Relaxed crystal structures

CdSnO3 (R-3), relaxed in r2SCAN:
{"group": "R-3", "cell": {"a": 5.476, "c": 15.02}, "sites": [["Cd", "6c", 0, 0, 0.1343], ["Sn", "6c", 0, 0, 0.3458], ["O", "18f", 0.0202, 0.3847, 0.9235]]}

LiTaO3 (R3c), relaxed in r2SCAN:
{"group": "R3c", "cell": {"a": 5.136, "c": 13.8}, "sites": [["Li", "6a", 0, 0, 0], ["Ta", "6a", 0, 0, 0.2168], ["O", "18b", 0.0471, 0.3437, 0.2856]]}

InSiO3 (P-31m), relaxed in r2SCAN:
{"group": "P-31m", "cell": {"a": 4.75, "c": 6.827}, "sites": [["In", "2e", 0, 0, 0.3007], ["Si", "2c", "1/3", "2/3", 0], ["O", "6k", 0.379, 0, 0.1437]]}
